Relaxed point defects in MoW6Si14N28 (R3)

Each is one defect in a periodic cell, named by the atoms that it adds and removes. Nearby atoms may have rearranged, and its site needn't be the most stable one. Unless it was free, the lattice is the bulk crystal's, which may come from another functional.

Si in place of one N atom (Mo3N83Si43W18, charge +5), loosely relaxed in r2SCAN+rVV10:
147
Lattice="0 -4.4196 9.9396 -11.4823 -6.6293 0 0 -13.2587 0" pbc="T T T"
W -8.744 -16.411 0.005
W -9.3 -13.576 0.007
W -2.18 -10.737 0.006
W -4.915 -9.782 0.007
Mo -7.653 -8.831 0.001
Mo 0.001 -8.839 0.004
W -2.73 -7.887 0.01
W -5.465 -6.946 0.013
W -8.213 -5.989 0.011
W -0.551 -5.998 0.003
W -3.283 -5.046 0.012
W -6.014 -4.106 0.005
W -1.092 -3.164 0.021
W -10.93 -18.274 0.06
W -1.646 -13.526 0.098
W -10.347 -7.861 0.106
N -4.919 -14.199 1.241
N -7.658 -13.252 1.249
N -5.474 -11.361 1.248
N -8.22 -10.425 1.245
N -4.37 -3.776 1.249
N -11.476 -19.865 1.328
N -9.311 -17.977 1.284
N -7.1 -16.093 1.251
N -9.837 -15.147 1.257
N -10.415 -12.27 1.276
N -2.75 -12.302 1.289
N -0.537 -10.424 1.282
N -10.936 -9.498 1.296
N -3.27 -9.47 1.256
N -6.004 -8.52 1.255
N -8.735 -7.564 1.301
N -1.095 -7.559 1.256
N -3.819 -6.622 1.263
N -6.567 -5.681 1.258
N -1.599 -4.715 1.287
N -2.178 -1.884 1.268
Si -9.289 -17.982 3.036
Si -4.391 -17.035 2.994
Si -7.106 -16.094 2.996
Si -9.83 -15.161 2.996
Si -2.196 -15.137 3.02
Si -4.924 -14.199 2.991
Si -7.64 -13.263 2.992
Si -10.34 -12.352 2.993
Si -2.742 -12.296 3.047
Si -5.468 -11.359 2.992
Si -8.186 -10.413 2.987
Si -0.547 -10.408 3.031
Si -3.284 -9.465 2.998
Si -10.911 -9.402 3.02
Si -6.01 -8.519 2.998
Si -1.097 -7.583 2.984
Si -3.842 -6.629 2.999
Si -6.559 -5.673 3.003
Si -1.702 -4.736 3.007
Si -11.479 -19.861 3.073
Si -8.729 -7.554 3.055
N -9.834 -19.562 3.533
N -7.649 -17.669 3.493
N -10.389 -16.723 3.507
N -5.467 -15.773 3.481
N -8.2 -14.831 3.486
N -0.551 -14.832 3.525
N -10.938 -13.885 3.513
N -3.283 -13.884 3.492
N -6.01 -12.938 3.477
N -8.74 -11.99 3.493
N -1.102 -11.981 3.529
N -3.835 -11.036 3.495
N -6.562 -10.097 3.477
N -9.286 -9.151 3.507
N -1.642 -9.144 3.493
N -4.372 -8.203 3.488
N -7.092 -7.253 3.505
N -2.182 -6.31 3.518
N -4.917 -5.355 3.483
N -2.739 -3.461 3.5
N -11.479 -11.04 3.765
Si -11.447 -10.956 5.672
N -1.078 -16.463 6.367
N -9.26 -13.593 6.403
N -9.88 -10.76 6.37
N -0.018 -8.899 6.416
N -2.762 -7.949 6.418
N -0.522 -5.949 6.418
N -3.319 -5.047 6.404
N -10.397 -21.175 6.457
N -8.21 -19.273 6.464
N -10.943 -18.34 6.467
N -6.031 -17.366 6.462
N -8.757 -16.43 6.459
N -3.817 -15.488 6.477
N -6.548 -14.534 6.465
N -1.636 -13.609 6.484
N -4.375 -12.645 6.478
N -7.125 -11.697 6.482
N -2.196 -10.762 6.478
N -4.942 -9.815 6.475
N -7.681 -8.865 6.484
N -5.483 -6.964 6.464
Si -10.855 -14.012 6.748
Si -2.322 -6.361 6.757
Si -4.968 -18.635 6.938
Si -7.665 -17.696 6.946
Si -10.381 -16.783 6.945
Si -2.732 -16.746 6.933
Si -8.169 -14.87 6.937
Si -8.757 -12.007 6.936
Si -1.658 -9.2 6.95
Si -4.419 -8.243 6.948
Si -9.844 -19.592 6.95
Si -5.464 -15.797 6.951
Si -0.538 -14.865 6.952
Si -3.282 -13.904 6.962
Si -6.014 -12.956 6.958
Si -1.098 -12.025 6.959
Si -3.84 -11.071 6.962
Si -6.579 -10.121 6.963
Si -9.32 -9.17 6.954
Si -7.128 -7.28 6.951
Si -0.41 -5.634 8.205
N -10.978 -13.815 8.562
N -2.081 -6.279 8.554
N -9.341 -22.44 8.698
N -7.105 -20.524 8.696
N -9.835 -19.576 8.696
N -4.918 -18.615 8.68
N -7.665 -17.679 8.693
N -10.401 -16.726 8.689
N -2.701 -16.74 8.688
N -5.471 -15.778 8.694
N -0.54 -14.9 8.694
N -8.217 -14.836 8.681
N -3.269 -13.893 8.704
N -6.003 -12.939 8.701
N -8.791 -11.968 8.692
N -1.102 -11.989 8.702
N -3.826 -11.043 8.707
N -6.574 -10.108 8.707
N -1.638 -9.138 8.695
N -4.369 -8.218 8.691
Mo -3.826 -19.877 9.926
W -6.561 -18.936 9.937
W -4.377 -17.037 9.936
W -7.115 -16.096 9.936
W -9.836 -15.149 9.93

Si in place of one N atom (Mo3N83Si43W18, charge -1), loosely relaxed in r2SCAN+rVV10:
147
Lattice="0 -4.4196 9.9396 -11.4823 -6.6293 0 0 -13.2587 0" pbc="T T T"
W -10.939 -18.302 0.002
W -8.741 -16.42 0.002
Mo -3.83 -15.472 0.008
W -6.555 -14.523 0.002
W -9.295 -13.582 0.022
W -1.641 -13.576 0.007
W -4.381 -12.628 0.001
W -7.116 -11.684 0.002
W -9.845 -10.736 0.001
Mo 0 -8.835 0.014
W -0.551 -5.999 0.02
W -3.292 -5.054 0.002
W -1.086 -3.154 -0.001
N -9.288 -18.003 1.241
N -7.088 -16.115 1.241
N -5.477 -11.362 1.248
N -8.201 -10.41 1.239
N -3.299 -9.477 1.238
N -10.926 -9.448 1.238
N -6.008 -8.522 1.237
N -8.753 -7.565 1.239
N -3.851 -6.636 1.237
N -6.563 -5.693 1.238
N -11.48 -19.881 1.252
N -9.826 -15.161 1.268
N -4.928 -14.199 1.257
N -7.649 -13.263 1.255
N -10.39 -12.31 1.271
N -2.741 -12.315 1.255
N -0.558 -10.428 1.251
N -1.113 -7.57 1.265
N -1.65 -4.728 1.253
N -4.381 -3.805 1.252
N -2.176 -1.893 1.258
Si -9.287 -18.027 2.971
Si -4.365 -17.054 2.984
Si -7.072 -16.12 2.973
Si -9.797 -15.21 3.022
Si -2.186 -15.15 2.99
Si -4.92 -14.209 2.99
Si -7.653 -13.264 2.994
Si -0.003 -13.246 2.986
Si -2.74 -12.314 2.99
Si -10.367 -12.246 3.025
Si -5.481 -11.373 2.982
Si -8.18 -10.393 2.968
Si -0.555 -10.419 2.989
Si -3.317 -9.494 2.97
Si -10.938 -9.43 2.971
Si -6.015 -8.519 2.968
Si -8.746 -7.58 2.969
Si -1.168 -7.59 3.019
Si -3.864 -6.623 2.969
Si -6.568 -5.687 2.971
Si -1.641 -4.73 2.991
N -9.837 -19.594 3.474
N -7.65 -17.691 3.465
N -10.383 -16.822 3.46
N -5.443 -15.795 3.48
N -8.115 -14.868 3.464
N -0.55 -14.811 3.48
N -3.282 -13.892 3.484
N -6.008 -12.947 3.484
N -1.104 -12.002 3.481
N -8.677 -11.945 3.463
N -3.851 -11.067 3.477
N -6.548 -10.086 3.47
N -1.711 -9.217 3.46
N -9.289 -9.144 3.464
N -4.388 -8.209 3.465
N -7.109 -7.263 3.465
N -2.273 -6.277 3.459
N -4.946 -5.363 3.473
N -0.021 -4.33 3.459
N -2.737 -3.463 3.483
Si -10.937 -13.892 4.313
N -10.391 -21.151 6.467
N -8.203 -19.26 6.467
N -10.935 -18.322 6.479
N -6.021 -17.366 6.465
N -8.755 -16.42 6.478
N -1.099 -16.405 6.469
N -3.828 -15.471 6.464
N -6.556 -14.53 6.461
N -9.249 -13.568 6.533
N -1.642 -13.571 6.467
N -4.375 -12.631 6.454
N -7.102 -11.676 6.454
N -9.846 -10.734 6.468
N -2.193 -10.739 6.47
N -4.919 -9.786 6.455
N -0.015 -8.888 6.544
N -7.657 -8.839 6.457
N -2.73 -7.892 6.478
N -5.468 -6.947 6.463
N -0.578 -5.962 6.538
N -3.291 -5.051 6.471
Si -10.936 -13.892 6.907
Si -3.282 -13.891 6.948
Si -6.016 -12.947 6.94
Si -3.831 -11.054 6.946
Si -6.559 -10.1 6.94
Si -9.297 -9.155 6.949
Si -9.842 -19.578 6.966
Si -4.928 -18.626 6.957
Si -7.66 -17.682 6.959
Si -10.389 -16.752 6.987
Si -2.736 -16.733 6.955
Si -5.467 -15.789 6.951
Si -8.189 -14.846 6.972
Si -0.55 -14.831 6.959
Si -8.736 -11.986 6.964
Si -1.095 -11.996 6.965
Si -1.653 -9.167 6.981
Si -4.373 -8.209 6.952
Si -7.108 -7.263 6.951
Si -2.203 -6.308 6.979
Si -0.006 -4.401 6.971
N -9.299 -22.406 8.682
N -7.103 -20.52 8.684
N -9.829 -19.573 8.699
N -4.928 -18.62 8.689
N -7.659 -17.686 8.694
N -10.386 -16.749 8.714
N -2.738 -16.739 8.689
N -5.475 -15.79 8.684
N -8.203 -14.857 8.697
N -0.553 -14.84 8.692
N -10.931 -13.887 8.669
N -3.279 -13.891 8.681
N -6.006 -12.946 8.67
N -8.753 -11.975 8.688
N -1.1 -11.986 8.697
N -3.83 -11.052 8.68
N -6.564 -10.106 8.672
N -1.654 -9.157 8.708
N -4.377 -8.218 8.685
N -2.19 -6.313 8.706
N -0.003 -4.402 8.699
W -2.192 -15.158 9.938
W -4.925 -14.208 9.927
Mo -7.652 -13.254 9.927
W -10.388 -12.302 9.928
W -2.737 -12.312 9.938
W -5.474 -11.372 9.922
W -8.203 -10.414 9.929
W -6.012 -8.534 9.93

Si in place of one N atom (Mo3N83Si43W18, charge -3), loosely relaxed in r2SCAN+rVV10:
147
Lattice="0 -4.4196 9.9396 -11.4823 -6.6293 0 0 -13.2587 0" pbc="T T T"
N -11.477 -19.902 1.229
N -9.299 -17.994 1.232
N -7.094 -16.105 1.238
N -4.927 -14.198 1.242
N -7.646 -13.259 1.244
N -10.351 -12.296 1.246
N -2.74 -12.32 1.239
N -5.481 -11.368 1.232
N -0.556 -10.463 1.249
N -8.194 -10.415 1.227
N -10.926 -9.468 1.224
N -3.305 -9.502 1.244
N -6.01 -8.519 1.227
N -8.756 -7.57 1.226
N -3.865 -6.608 1.243
N -6.582 -5.686 1.23
N -1.657 -4.692 1.24
N -4.383 -3.794 1.242
N -2.177 -1.881 1.231
N -9.797 -15.157 1.253
Si -1.09 -7.581 1.661
Si -11.477 -19.918 2.961
Si -9.317 -17.981 2.964
Si -4.367 -17.051 2.978
Si -7.089 -16.107 2.97
Si -9.814 -15.13 2.994
Si -2.19 -15.135 2.963
Si -4.92 -14.206 2.975
Si -7.66 -13.264 2.982
Si -10.347 -12.329 2.989
Si -2.735 -12.305 2.979
Si -5.483 -11.377 2.965
Si -0.583 -10.451 2.991
Si -8.181 -10.4 2.956
Si -10.936 -9.496 2.956
Si -3.273 -9.51 2.989
Si -5.992 -8.514 2.957
Si -8.749 -7.577 2.955
Si -3.836 -6.587 2.985
Si -6.588 -5.676 2.961
Si -1.675 -4.721 2.982
N -9.293 -9.152 3.448
N -9.839 -19.576 3.453
N -7.675 -17.676 3.456
N -10.401 -16.729 3.46
N -5.457 -15.784 3.468
N -8.144 -14.857 3.476
N -0.538 -14.86 3.454
N -3.284 -13.884 3.466
N -6.018 -12.951 3.469
N -1.084 -12.069 3.467
N -8.695 -11.954 3.468
N -11.48 -11.06 3.451
N -3.875 -11.089 3.469
N -6.549 -10.086 3.453
N -4.364 -8.201 3.454
N -7.112 -7.265 3.45
N -4.985 -5.344 3.468
N -2.746 -3.414 3.468
N -2.359 -6.111 3.638
N -10.669 -13.84 3.655
N -1.73 -9.417 3.655
Si -1.094 -7.583 3.974
N -8.199 -19.258 6.437
N -6.013 -17.364 6.442
N -8.741 -16.421 6.442
N -1.097 -16.417 6.441
N -3.829 -15.472 6.439
N -6.557 -14.522 6.441
N -4.372 -12.628 6.449
N -7.108 -11.681 6.441
N -9.841 -10.728 6.445
N -4.931 -9.785 6.441
N -7.659 -8.837 6.444
N -5.473 -6.944 6.447
N -10.392 -21.15 6.451
N -10.935 -18.316 6.462
N -11.467 -15.492 6.494
N -9.287 -13.576 6.455
N -1.641 -13.574 6.457
N -2.19 -10.74 6.469
N -2.763 -7.896 6.48
N -0.538 -5.979 6.481
N -3.287 -5.049 6.455
Si -4.92 -18.626 6.937
Si -7.652 -17.681 6.937
Si -2.735 -16.734 6.936
Si -5.466 -15.786 6.933
Si -8.199 -14.84 6.931
Si -10.937 -13.895 6.924
Si -3.279 -13.893 6.946
Si -6.011 -12.943 6.934
Si -8.75 -11.997 6.931
Si -3.829 -11.045 6.946
Si -6.565 -10.102 6.933
Si -9.299 -9.151 6.94
Si -1.645 -9.154 6.938
Si -7.11 -7.258 6.938
Si -2.188 -6.318 6.922
Si 0.001 -4.409 6.946
Si -9.841 -19.572 6.953
Si -10.378 -16.746 6.965
Si -0.553 -14.838 6.951
Si -1.095 -11.996 6.977
Si -4.389 -8.211 6.953
N -9.299 -22.408 8.667
N -7.099 -20.519 8.667
N -9.795 -19.561 8.668
N -4.931 -18.619 8.667
N -7.646 -17.684 8.668
N -10.343 -16.746 8.68
N -2.74 -16.74 8.667
N -5.473 -15.789 8.663
N -0.569 -14.877 8.667
N -8.196 -14.848 8.66
N -10.926 -13.888 8.661
N -3.286 -13.928 8.665
N -6.007 -12.941 8.66
N -8.755 -11.985 8.66
N -1.098 -11.99 8.696
N -11.481 -11.043 8.672
N -3.852 -11.016 8.665
N -6.574 -10.1 8.662
N -1.673 -9.129 8.666
N -4.395 -8.213 8.678
N -2.183 -6.306 8.661
W -10.942 -22.733 9.924
W -8.738 -20.831 9.924
Mo -11.455 -19.92 9.923
W -6.555 -18.94 9.926
W -9.281 -17.999 9.934
W -1.641 -17.998 9.918
W -4.381 -17.051 9.923
W -7.111 -16.102 9.919
W -9.827 -15.154 9.916
W -2.192 -15.165 9.926
W -4.927 -14.209 9.917
Mo -7.653 -13.257 9.911
W -10.385 -12.311 9.912
W -2.773 -12.317 9.923
W -5.478 -11.362 9.916
W -8.214 -10.417 9.915
W -0.537 -10.38 9.926
W -3.293 -9.461 9.925
W -6.017 -8.528 9.925
W -1.094 -7.563 9.912
Mo -3.83 -6.626 9.923

Si in place of one N atom (Mo3N83Si43W18, charge +2, atomic moments summing to 0.8 μB), loosely relaxed in r2SCAN+rVV10:
147
Lattice="0 -4.4196 9.9396 -11.4823 -6.6293 0 0 -13.2587 0" pbc="T T T"
W -8.739 -16.415 0.007
W -6.558 -14.519 0.004
W -9.296 -13.586 0.016
W -7.112 -11.684 0.007
W -9.837 -10.761 0.019
W -4.912 -9.785 0.003
Mo -7.634 -8.844 0.016
W -10.347 -7.939 0.018
W -2.73 -7.887 0.007
W -5.459 -6.947 0.014
W -8.191 -6.002 0.017
W -0.552 -6.004 0.013
W -3.283 -5.051 0.021
W -6.011 -4.108 0.01
W -1.086 -3.166 0.016
Mo -3.827 -2.214 0.004
N -11.48 -19.896 1.239
N -4.923 -14.192 1.249
N -2.745 -12.301 1.248
N -9.296 -17.995 1.256
N -7.103 -16.097 1.259
N -9.839 -15.16 1.26
N -7.656 -13.26 1.265
N -10.415 -12.303 1.297
N -5.47 -11.362 1.253
N -8.203 -10.435 1.266
N -0.567 -10.418 1.251
N -10.959 -9.548 1.304
N -3.273 -9.471 1.253
N -5.991 -8.525 1.264
N -8.713 -7.559 1.277
N -1.1 -7.57 1.262
N -3.82 -6.63 1.271
N -6.557 -5.685 1.266
N -1.606 -4.729 1.292
N -4.376 -3.793 1.265
N -2.17 -1.899 1.254
Si -11.479 -19.874 2.973
Si -9.293 -17.997 2.99
Si -4.389 -17.042 2.998
Si -7.108 -16.102 2.996
Si -9.837 -15.173 2.995
Si -2.191 -15.142 2.979
Si -4.919 -14.203 2.985
Si -7.64 -13.269 3
Si -10.344 -12.37 3.002
Si -2.735 -12.309 2.984
Si -5.462 -11.365 2.99
Si -8.185 -10.418 2.991
Si -0.55 -10.421 2.987
Si -3.279 -9.476 2.99
Si -10.91 -9.407 2.995
Si -6.007 -8.525 3
Si -8.73 -7.564 3.005
Si -1.097 -7.593 2.988
Si -3.838 -6.638 3.005
Si -6.56 -5.682 3.004
Si -1.709 -4.747 2.995
N -9.842 -19.575 3.486
N -7.655 -17.679 3.49
N -10.393 -16.74 3.485
N -5.47 -15.777 3.487
N -8.204 -14.839 3.492
N -0.547 -14.832 3.496
N -10.939 -13.902 3.512
N -3.279 -13.888 3.477
N -6.009 -12.942 3.487
N -8.743 -11.997 3.515
N -1.096 -11.997 3.475
N -3.826 -11.05 3.483
N -6.556 -10.104 3.49
N -9.285 -9.158 3.511
N -1.64 -9.158 3.489
N -4.367 -8.214 3.495
N -7.095 -7.262 3.506
N -2.182 -6.319 3.513
N -4.917 -5.365 3.497
N -2.736 -3.465 3.503
N 0.001 -4.424 3.773
Si -0.041 -4.377 5.644
N -1.096 -16.415 6.318
N -3.288 -5.047 6.448
N -10.396 -21.143 6.45
N -8.206 -19.256 6.466
N -10.944 -18.301 6.468
N -6.023 -17.356 6.466
N -8.756 -16.414 6.471
N -3.833 -15.458 6.454
N -6.567 -14.513 6.468
N -9.298 -13.572 6.467
N -1.649 -13.565 6.454
N -4.383 -12.614 6.467
N -7.129 -11.671 6.466
N -9.982 -10.752 6.518
N -2.193 -10.72 6.472
N -4.928 -9.78 6.472
N -7.678 -8.848 6.47
N -0.007 -8.82 6.473
N -2.726 -7.874 6.472
N -5.473 -6.947 6.468
N -0.508 -5.87 6.513
Si -2.751 -16.727 6.925
Si -0.552 -14.821 6.927
Si -3.29 -13.878 6.949
Si -9.845 -19.556 6.954
Si -4.939 -18.623 6.952
Si -7.661 -17.677 6.957
Si -10.394 -16.727 6.962
Si -5.474 -15.778 6.952
Si -8.196 -14.847 6.963
Si -10.911 -13.899 6.982
Si -6.02 -12.937 6.959
Si -8.744 -12.022 6.982
Si -1.102 -11.987 6.955
Si -3.833 -11.04 6.96
Si -6.567 -10.098 6.964
Si -9.313 -9.119 6.976
Si -1.646 -9.148 6.967
Si -4.378 -8.204 6.961
Si -7.115 -7.26 6.955
Si -2.221 -6.294 6.975
Si -11.376 -11.175 8.211
N -9.296 -22.417 8.694
N -7.101 -20.522 8.694
N -9.832 -19.572 8.693
N -4.926 -18.618 8.688
N -7.662 -17.682 8.698
N -10.394 -16.744 8.703
N -2.739 -16.719 8.659
N -5.479 -15.775 8.689
N -8.207 -14.851 8.699
N -0.567 -14.844 8.66
N -10.929 -13.937 8.705
N -3.279 -13.881 8.686
N -5.998 -12.938 8.696
N -8.713 -11.996 8.702
N -1.105 -11.98 8.693
N -3.825 -11.041 8.702
N -6.559 -10.106 8.701
N -1.644 -9.153 8.707
N -4.373 -8.222 8.699
N -2.169 -6.32 8.692
W -10.954 -22.707 9.932
W -1.657 -17.98 9.927
W -4.381 -17.036 9.931
W -2.192 -15.155 9.929
Mo -0.007 -13.257 9.936

Si in place of one N atom (Mo3N83Si43W18, charge -2, atomic moments summing to 0.5 μB), loosely relaxed in r2SCAN+rVV10:
147
Lattice="0 -4.4196 9.9396 -11.4823 -6.6293 0 0 -13.2587 0" pbc="T T T"
N -11.481 -19.901 1.235
N -9.3 -17.992 1.236
N -7.096 -16.102 1.239
N -4.928 -14.198 1.244
N -7.646 -13.258 1.243
N -2.741 -12.325 1.241
N -5.478 -11.367 1.237
N -8.195 -10.419 1.234
N -10.927 -9.47 1.232
N -6.008 -8.52 1.234
N -8.755 -7.568 1.233
N -3.853 -6.612 1.25
N -6.578 -5.683 1.234
N -1.655 -4.705 1.248
N -4.385 -3.792 1.242
N -2.18 -1.884 1.237
N -9.808 -15.151 1.256
N -10.361 -12.304 1.251
N -0.558 -10.452 1.255
N -3.295 -9.495 1.251
Si -1.087 -7.584 1.576
Si -11.481 -19.908 2.966
Si -9.31 -17.985 2.966
Si -4.375 -17.046 2.976
Si -7.098 -16.103 2.97
Si -9.825 -15.136 2.997
Si -2.19 -15.146 2.968
Si -4.921 -14.207 2.976
Si -7.651 -13.26 2.979
Si -10.362 -12.325 2.994
Si -2.737 -12.316 2.977
Si -5.475 -11.372 2.969
Si -8.187 -10.408 2.963
Si -0.572 -10.438 2.997
Si -10.935 -9.488 2.963
Si -3.273 -9.496 2.996
Si -5.999 -8.517 2.964
Si -8.749 -7.577 2.963
Si -3.83 -6.602 2.993
Si -6.578 -5.677 2.965
Si -1.663 -4.73 2.991
N -9.842 -19.575 3.459
N -7.669 -17.675 3.46
N -10.398 -16.728 3.467
N -5.464 -15.783 3.47
N -0.542 -14.855 3.461
N -8.162 -14.846 3.472
N -3.284 -13.892 3.47
N -6.013 -12.946 3.472
N -8.71 -11.971 3.468
N -1.091 -12.046 3.468
N -11.48 -11.058 3.462
N -3.854 -11.079 3.468
N -6.551 -10.092 3.461
N -9.292 -9.154 3.457
N -4.366 -8.204 3.465
N -7.11 -7.262 3.457
N -4.962 -5.35 3.467
N -2.746 -3.438 3.467
N -10.744 -13.854 3.676
N -1.704 -9.341 3.676
N -2.308 -6.172 3.663
Si -1.091 -7.582 3.784
N -8.197 -19.256 6.434
N -6.014 -17.362 6.444
N -8.741 -16.417 6.438
N -1.098 -16.423 6.438
N -3.829 -15.475 6.438
N -6.557 -14.521 6.447
N -7.108 -11.681 6.448
N -9.843 -10.732 6.448
N -4.93 -9.783 6.438
N -7.66 -8.837 6.448
N -5.472 -6.943 6.446
N -10.392 -21.151 6.452
N -10.934 -18.313 6.452
N -11.477 -15.479 6.471
N -9.288 -13.575 6.462
N -1.641 -13.579 6.451
N -4.373 -12.628 6.452
N -2.192 -10.737 6.464
N -2.749 -7.891 6.453
N -0.544 -5.996 6.462
N -3.287 -5.051 6.459
Si -9.839 -19.571 6.945
Si -4.923 -18.625 6.939
Si -7.653 -17.679 6.935
Si -10.38 -16.739 6.949
Si -2.737 -16.735 6.938
Si -5.466 -15.785 6.935
Si -8.197 -14.839 6.937
Si -0.553 -14.842 6.946
Si -10.932 -13.894 6.939
Si -3.28 -13.896 6.942
Si -6.011 -12.943 6.941
Si -8.748 -11.996 6.939
Si -3.831 -11.045 6.943
Si -6.564 -10.1 6.936
Si -9.3 -9.152 6.943
Si -1.648 -9.156 6.942
Si -4.383 -8.208 6.942
Si -7.11 -7.258 6.937
Si -2.191 -6.315 6.935
Si -0.002 -4.417 6.94
Si -1.095 -11.998 6.961
N -9.301 -22.409 8.672
N -7.1 -20.518 8.669
N -9.79 -19.559 8.664
N -4.931 -18.618 8.67
N -7.646 -17.68 8.669
N -10.341 -16.737 8.669
N -2.741 -16.742 8.671
N -5.472 -15.787 8.667
N -0.573 -14.886 8.664
N -8.196 -14.847 8.667
N -10.928 -13.89 8.672
N -3.288 -13.935 8.663
N -6.006 -12.94 8.669
N -8.755 -11.985 8.669
N -1.099 -11.99 8.679
N -3.857 -11.011 8.664
N -6.572 -10.101 8.668
N -1.677 -9.121 8.666
N -4.389 -8.211 8.673
N -2.182 -6.309 8.668
N -0.001 -4.423 8.671
W -10.945 -22.736 9.927
W -8.738 -20.83 9.927
Mo -11.448 -19.928 9.903
W -6.555 -18.939 9.926
W -9.282 -17.996 9.931
W -1.641 -18 9.923
W -4.382 -17.051 9.925
W -7.109 -16.1 9.922
W -9.826 -15.155 9.923
W -2.193 -15.168 9.929
W -4.924 -14.21 9.924
Mo -7.653 -13.256 9.919
W -10.385 -12.312 9.92
W -2.782 -12.32 9.903
W -5.477 -11.361 9.923
W -8.212 -10.415 9.921
W -0.534 -10.373 9.906
W -3.293 -9.461 9.928
W -6.016 -8.526 9.924
W -1.096 -7.564 9.923
Mo -3.831 -6.626 9.926

W in place of one N atom (Mo3N83Si42W19, charge +1), loosely relaxed in r2SCAN+rVV10:
147
Lattice="0 -4.4196 9.9396 -11.4823 -6.6293 0 0 -13.2587 0" pbc="T T T"
W -9.836 -10.755 0.05
W -10.383 -7.881 0.012
W -0.55 -5.995 0.007
W -1.097 -3.146 0.02
N -9.307 -17.97 1.246
N -7.083 -16.11 1.211
N -9.817 -15.154 1.208
N -4.92 -14.193 1.232
N -7.637 -13.25 1.232
N 0 -13.243 1.241
N -2.732 -12.303 1.235
N -5.463 -11.351 1.239
N -0.541 -10.404 1.226
N -6.01 -8.515 1.237
N -8.756 -7.56 1.246
N -1.109 -7.564 1.214
N -3.853 -6.625 1.217
N -6.573 -5.684 1.223
N -1.652 -4.72 1.246
N -4.376 -3.796 1.227
N -2.181 -1.877 1.245
N -10.401 -12.363 1.314
N -8.195 -10.425 1.258
N -10.933 -9.462 1.274
N -3.257 -9.453 1.255
Si -7.039 -16.102 2.941
Si -9.701 -15.117 2.905
Si -0.535 -10.378 2.942
Si -1.181 -7.462 2.91
Si -3.887 -6.593 2.947
Si -11.478 -19.862 2.98
Si -9.284 -17.971 2.994
Si -4.358 -17.032 2.962
Si -2.179 -15.121 2.982
Si -4.898 -14.184 2.968
Si -7.61 -13.231 2.971
Si -2.723 -12.281 2.971
Si -5.453 -11.339 2.976
Si -8.199 -10.414 2.993
Si -10.934 -9.462 3.006
Si -3.282 -9.436 3
Si -6.022 -8.512 2.972
Si -8.75 -7.566 2.982
Si -6.577 -5.67 2.959
Si -1.651 -4.692 2.982
Si -10.413 -12.392 3.118
N -8.069 -14.833 3.417
N -2.291 -6.232 3.426
N -9.838 -19.55 3.475
N -7.644 -17.655 3.457
N -10.385 -16.678 3.501
N -5.424 -15.769 3.457
N -0.541 -14.808 3.479
N -3.265 -13.856 3.468
N -5.978 -12.916 3.467
N -8.716 -11.991 3.489
N -1.08 -11.953 3.459
N -3.813 -11.02 3.473
N -6.553 -10.086 3.473
N -9.289 -9.144 3.483
N -1.613 -9.108 3.506
N -4.385 -8.179 3.467
N -7.112 -7.246 3.464
N -4.954 -5.335 3.454
N -0.015 -4.397 3.496
N -2.734 -3.433 3.469
W -11.136 -14.478 4.587
N -10.392 -21.157 6.44
N -8.2 -19.264 6.438
N -6.013 -17.367 6.446
N -1.095 -16.43 6.44
N -9.352 -13.618 6.41
N -1.644 -13.579 6.447
N -4.384 -12.64 6.445
N -7.12 -11.698 6.44
N -9.846 -10.742 6.428
N -2.195 -10.739 6.449
N -4.932 -9.797 6.437
N -7.659 -8.847 6.437
N -2.74 -7.91 6.449
N -5.467 -6.949 6.436
N -0.523 -6.067 6.409
N -3.273 -5.062 6.445
N -10.938 -18.315 6.456
N -8.757 -16.436 6.46
N -3.829 -15.475 6.451
N -6.577 -14.533 6.453
N -0.001 -8.848 6.507
Si -9.838 -19.585 6.931
Si -4.92 -18.631 6.931
Si -7.646 -17.695 6.938
Si -2.736 -16.738 6.937
Si -5.469 -15.79 6.94
Si -0.549 -14.843 6.929
Si -3.285 -13.896 6.936
Si -6.023 -12.955 6.938
Si -8.756 -11.998 6.923
Si -1.1 -12.005 6.942
Si -11.478 -11.05 6.92
Si -3.844 -11.061 6.928
Si -6.572 -10.113 6.925
Si -9.297 -9.157 6.926
Si -4.391 -8.219 6.929
Si -7.107 -7.269 6.922
Si -2.205 -6.333 6.94
Si -10.368 -16.779 6.995
Si -8.201 -14.868 6.953
Si -1.688 -9.178 6.983
Si -10.932 -13.887 7.106
N -9.301 -22.413 8.663
N -7.096 -20.52 8.658
N -9.824 -19.564 8.664
N -4.919 -18.612 8.665
N -7.652 -17.672 8.673
N -10.394 -16.727 8.711
N -2.733 -16.73 8.673
N -5.469 -15.772 8.676
N -8.231 -14.843 8.684
N -0.551 -14.843 8.663
N -3.277 -13.887 8.674
N -6.013 -12.949 8.672
N -8.772 -12.009 8.66
N -1.101 -11.976 8.672
N -3.836 -11.048 8.663
N -6.575 -10.112 8.66
N -1.63 -9.143 8.694
N -4.374 -8.217 8.661
N -2.155 -6.312 8.669
N -0.001 -4.439 8.659
N -10.924 -13.901 8.764
W -10.941 -22.723 9.917
W -8.736 -20.833 9.906
Mo -11.478 -19.881 9.909
W -6.547 -18.935 9.915
W -9.286 -17.995 9.936
W -1.637 -17.991 9.925
W -4.376 -17.041 9.923
W -7.108 -16.092 9.927
W -2.18 -15.149 9.924
W -4.916 -14.194 9.932
Mo -7.662 -13.259 9.93
W -2.74 -12.302 9.914
W -5.479 -11.371 9.912
W -8.215 -10.418 9.919
W -3.289 -9.467 9.92
W -6.008 -8.531 9.906
Mo -3.823 -6.625 9.917
